Relaxed structures from a DFT study of HfCp(NMe2)3 adsorbed on fluorinated monoclinic HfO2(-111), with 18.3 F per nm²

They can include metastable forms and reference structures, such as a clean host or a free molecule. Learned potentials proposed many of the starting structures, and made any amorphous part.

A slab (C11F48H23Hf37N3O48), relaxed in r2SCAN+rVV10 with the first 48 atoms held:
170
Lattice="11.8704 0 0 -4.9449 11.0328 0 0 0 35" pbc="T T F"
F 9.338 1.95 5.002
F 3.736 5.632 5
F -1.868 9.308 5
F 0.893 5.012 5.549
F 6.496 1.331 5.55
F 7.156 8.689 5.55
F 2.478 2.905 5.79
F 8.741 6.584 5.793
F 3.136 10.257 5.793
F -0.059 2.375 5.91
F 6.208 6.051 5.912
F 0.603 9.726 5.913
F 7.902 3.656 6.112
F 2.297 7.333 6.113
F -3.308 11.009 6.113
F 10.588 0.273 6.436
F 4.982 3.952 6.436
F -0.624 7.63 6.437
O 4.238 0.622 6.831
Hf 9.644 2.478 6.787
O -1.368 4.301 6.831
Hf 4.039 6.155 6.787
O 4.898 7.978 6.832
Hf -1.566 9.832 6.787
Hf 6.326 0.195 7.047
Hf 0.721 3.875 7.045
Hf 6.986 7.552 7.046
Hf 3.796 2.488 7.232
Hf -1.809 6.166 7.234
Hf 4.457 9.844 7.234
F 8.348 0.873 7.5
F 2.743 4.551 7.499
F -2.862 8.229 7.502
Hf 0.484 0.349 7.714
Hf 6.749 4.027 7.713
Hf 1.143 7.705 7.713
F 1.806 2.053 7.871
O 5.873 2.157 7.941
F 8.072 5.729 7.873
O 0.267 5.835 7.941
F 2.467 9.407 7.875
O 6.533 9.512 7.942
O -0.677 2.062 8.205
O 5.588 5.74 8.205
O -0.017 9.419 8.206
O 8.494 3.226 8.455
O 2.889 6.904 8.455
O -2.716 10.583 8.455
O 3.809 2.909 9.17
O -1.793 6.611 9.172
O 4.457 10.262 9.184
O 6.589 0.134 9.481
O 1.014 3.897 9.482
O 7.262 7.563 9.493
O 0.228 0.262 9.802
O 6.462 3.945 9.807
O 0.874 7.608 9.812
Hf 5.531 1.951 10.08
Hf -0.133 5.654 10.106
Hf 6.161 9.343 10.088
O -1.397 4.089 10.229
O 4.221 0.403 10.293
Hf -0.289 2.321 10.273
Hf 5.979 5.991 10.281
O 4.864 7.783 10.293
Hf 0.381 9.656 10.304
Hf 8.518 3.438 10.529
O 4.016 5.36 10.532
Hf 2.925 7.151 10.494
Hf -2.678 10.826 10.487
O 9.667 1.682 10.572
O -1.563 9.043 10.56
Hf 2.757 3.797 10.694
Hf -2.856 7.484 10.734
Hf 8.351 0.138 10.798
O 1.769 1.863 10.979
O 8.013 5.53 10.975
O 2.399 9.165 11.066
O 7.261 1.892 11.152
O -3.939 9.285 11.336
O 1.62 5.594 11.353
O 5.189 10.281 11.618
O 4.464 2.82 11.67
O -1.209 6.497 11.659
O -0.211 2.656 12.331
O 5.972 6.194 12.334
O 0.413 9.949 12.451
O 2.676 0.114 12.584
O 8.969 3.807 12.626
O 3.297 7.31 12.632
O 2.427 3.673 12.859
O -3.269 7.31 12.877
O 3.133 10.819 12.912
F 0.241 0.091 13.015
Hf 7.736 5.391 13.047
F 0.705 7.424 13.014
Hf 1.485 1.836 13.067
F 6.401 3.793 13.189
Hf 2.179 9.075 13.163
F 6.217 8.533 13.257
F -0.114 5.033 13.536
Hf 4.479 3.331 13.589
Hf 1.985 5.676 13.599
Hf 5.119 10.626 13.578
F 5.583 1.296 13.651
Hf -1.282 6.93 13.664
Hf -3.689 9.25 13.788
O -1.58 8.891 13.899
Hf -0.825 10.719 13.884
Hf 10.412 3.228 13.963
O 4.008 5.215 14.023
Hf 4.931 6.992 14.009
O 9.928 1.387 14.108
F 3.241 1.837 14.347
F 4.043 9.042 14.41
F 9.343 5.478 14.46
F 0.508 2.401 14.714
F 6.671 5.959 14.703
F 2.293 7.394 14.781
F 1.374 10.104 14.827
F -2.816 10.735 14.946
F 7.779 2.569 14.99
F 6.52 10.055 15.008
F 1.729 4.802 15.267
F -0.349 6.907 15.346
F 8.163 8.103 15.305
F 5.295 2.919 15.468
Hf 6.602 1.194 15.614
F 4.639 0.363 15.815
F -1.547 3.619 15.835
F 4.89 7.202 15.907
F 8.21 0.219 16.274
H 10.28 1.23 16.651
H 2.965 8.524 16.752
H 11.579 0.145 17.169
H 0.5 9.535 17.175
H 6.885 3.756 17.323
C 10.841 0.88 17.514
H 8.371 2.814 17.508
N 6.558 1.668 17.682
C 2.537 8.803 17.701
H -0.48 1.744 17.914
H 4.713 2.69 17.922
C 7.344 2.927 17.87
C 1.257 9.362 17.924
H 4.639 0.94 18.199
C 5.248 1.831 18.339
N 9.966 0.318 18.526
Hf 7.96 0.084 18.633
H 7.368 3.176 18.932
C 3.183 8.677 18.948
H 4.179 8.289 19.1
C 1.105 9.571 19.314
H 6.471 10.022 19.3
H 5.396 1.996 19.41
C 5.809 10.833 19.633
H 0.226 9.969 19.798
C 2.299 9.157 19.951
H 11.387 0.586 20.069
H 9.503 2.253 20.052
H 5.17 10.447 20.432
N 7.816 1.042 20.452
C 8.777 2.067 20.842
H 2.501 9.19 21.01
H 8.273 3.017 21.075
H 6.106 0.147 21.319
C 6.874 0.883 21.543
H 6.367 1.833 21.773
H 9.321 1.77 21.75
H 7.386 0.573 22.468

A slab (C11F48H23Hf37N3O48), relaxed in r2SCAN+rVV10 with the first 48 atoms held:
170
Lattice="11.8704 0 0 -4.9449 11.0328 0 0 0 35" pbc="T T F"
F 9.338 1.95 5.002
F 3.736 5.632 5
F -1.868 9.308 5
F 0.893 5.012 5.549
F 6.496 1.331 5.55
F 7.156 8.689 5.55
F 2.478 2.905 5.79
F 8.741 6.584 5.793
F 3.136 10.257 5.793
F -0.059 2.375 5.91
F 6.208 6.051 5.912
F 0.603 9.726 5.913
F 7.902 3.656 6.112
F 2.297 7.333 6.113
F -3.308 11.009 6.113
F 10.588 0.273 6.436
F 4.982 3.952 6.436
F -0.624 7.63 6.437
O 4.238 0.622 6.831
Hf 9.644 2.478 6.787
O -1.368 4.301 6.831
Hf 4.039 6.155 6.787
O 4.898 7.978 6.832
Hf -1.566 9.832 6.787
Hf 6.326 0.195 7.047
Hf 0.721 3.875 7.045
Hf 6.986 7.552 7.046
Hf 3.796 2.488 7.232
Hf -1.809 6.166 7.234
Hf 4.457 9.844 7.234
F 8.348 0.873 7.5
F 2.743 4.551 7.499
F -2.862 8.229 7.502
Hf 0.484 0.349 7.714
Hf 6.749 4.027 7.713
Hf 1.143 7.705 7.713
F 1.806 2.053 7.871
O 5.873 2.157 7.941
F 8.072 5.729 7.873
O 0.267 5.835 7.941
F 2.467 9.407 7.875
O 6.533 9.512 7.942
O -0.677 2.062 8.205
O 5.588 5.74 8.205
O -0.017 9.419 8.206
O 8.494 3.226 8.455
O 2.889 6.904 8.455
O -2.716 10.583 8.455
O 3.808 2.926 9.19
O -1.783 6.574 9.168
O 4.471 10.259 9.168
O 6.586 0.217 9.468
O 1.008 3.871 9.529
O 7.273 7.569 9.458
O 0.223 0.247 9.815
O 6.478 3.93 9.826
O 0.868 7.598 9.82
Hf 5.468 1.995 10.118
Hf -0.072 5.637 10.105
Hf 6.168 9.327 10.082
O 4.878 7.781 10.233
O 4.201 0.422 10.287
Hf -0.292 2.299 10.302
O -1.394 4.095 10.33
Hf 5.971 5.996 10.283
Hf 0.36 9.673 10.305
O 9.576 1.689 10.492
Hf 8.533 3.489 10.518
O 4.038 5.366 10.533
Hf 2.93 7.148 10.523
Hf -2.678 10.832 10.509
O -1.584 9.04 10.553
Hf 8.334 0.113 10.671
Hf -2.856 7.462 10.684
Hf 2.767 3.796 10.788
O 1.856 1.827 10.995
O 8.019 5.565 10.975
O 2.376 9.222 10.974
O 7.186 1.872 11.362
O 1.679 5.585 11.359
O -3.999 9.243 11.363
O -1.169 6.528 11.614
O 5.14 10.249 11.635
O 4.471 2.882 11.734
O -0.274 2.256 12.268
O 5.973 6.254 12.358
O 0.4 10.01 12.38
O 8.533 3.676 12.605
O 3.42 7.587 12.555
O -2.413 10.955 12.652
O -3.216 7.265 12.825
O 3.032 10.973 12.814
O 2.274 3.552 12.952
F 0.828 7.401 12.977
Hf 1.351 1.711 13.083
Hf 7.689 5.441 13.095
Hf 2.109 9.104 13.098
F -0.101 4.906 13.276
Hf 7.667 1.974 13.494
F 6.326 3.708 13.531
F -4.795 10.926 13.454
Hf -1.182 6.779 13.571
F 6.093 8.71 13.587
Hf -3.506 9.191 13.593
Hf 4.989 10.643 13.568
F 5.543 1.337 13.661
O 9.66 1.568 13.747
Hf 4.285 3.267 13.763
O 3.893 5.207 13.859
Hf 1.779 5.478 13.879
O -1.477 8.724 13.92
Hf 4.785 6.993 14.027
Hf -0.755 10.634 14.113
F 3.161 1.657 14.376
F 9.34 5.552 14.46
F 3.791 9.268 14.48
F 6.577 5.945 14.723
F 1.021 9.543 14.742
F 2.6 7.118 14.806
F 0.311 2.032 14.899
F -2.76 10.529 15.009
F 0.154 6.449 15.077
F 7.644 0.913 15.209
F 8.428 3.197 15.193
F 7.928 8.287 15.221
F 1.842 4.368 15.416
F 10.553 0.095 15.544
Hf 10.189 2.209 15.628
F 4.925 3.211 15.587
F 4.519 0.091 15.926
F 4.942 7.428 15.879
F -0.982 3.905 16.119
H 9.024 5.045 16.678
H 6.402 4.499 16.917
H 6.728 1.927 17.241
H 8.308 0.083 17.336
H -0.095 1.393 17.584
C 8.458 5.041 17.592
H 5.038 10.63 17.62
N 9.636 1.71 17.68
C 7.074 4.774 17.718
H 5.942 0.479 17.821
C 9.203 0.3 17.916
H 5.097 2.046 17.882
C 6.059 1.545 18.039
C 11.017 1.871 18.233
H -0.596 2.924 18.345
C 8.968 5.346 18.873
H 8.992 0.139 18.976
Hf 8.197 2.944 18.994
C 6.724 4.917 19.081
H -1.879 5.612 19.091
H 11.097 1.378 19.203
N 6.618 1.785 19.362
H 5.739 4.777 19.498
C 7.897 5.263 19.799
H 4.769 2.024 20.344
H 5.454 0.397 20.43
C 5.712 1.465 20.433
N 9.207 2.688 20.743
H 8.387 0.746 20.93
H 7.958 5.433 20.863
H -1.661 4.52 21.033
C 9.106 1.401 21.421
H 6.163 1.706 21.396
H 10.077 0.884 21.451
C 10.091 3.548 21.504
H -0.781 3.096 21.596
H 8.783 1.535 22.463
H 9.715 3.701 22.526

The free adsorbate (C11H23HfN3), relaxed in r2SCAN+rVV10:
38
C11H23HfN3
Hf -0.093 -0.298 -0.001
C -1.332 -2.241 1.055
C -2.058 -1.933 -0.114
C -1.235 -2.224 -1.231
C -0.004 -2.721 -0.749
C -0.057 -2.721 0.663
H -1.675 -2.12 2.071
H -3.059 -1.529 -0.151
H -1.497 -2.091 -2.27
H 0.839 -3.021 -1.353
H 0.73 -3.035 1.333
C 1.41 1.017 2.441
N 0.178 0.569 1.833
C -0.944 0.757 2.726
H 1.357 2.081 2.719
H 1.643 0.46 3.363
H 2.246 0.895 1.751
H -1.884 0.472 2.243
H -0.849 0.163 3.65
H -1.043 1.811 3.028
C -0.974 2.444 -0.708
N -1.275 1.046 -0.984
C -2.396 0.957 -1.891
H -0.125 2.537 -0.026
H -0.725 2.987 -1.632
H -1.832 2.958 -0.249
H -2.177 1.458 -2.846
H -2.648 -0.079 -2.11
H -3.29 1.445 -1.475
C 2.081 0.837 -1.955
N 1.739 -0.03 -0.848
C 2.867 -0.849 -0.46
H 2.408 0.261 -2.834
H 1.221 1.439 -2.249
H 2.903 1.518 -1.692
H 2.613 -1.498 0.383
H 3.722 -0.233 -0.145
H 3.215 -1.491 -1.285
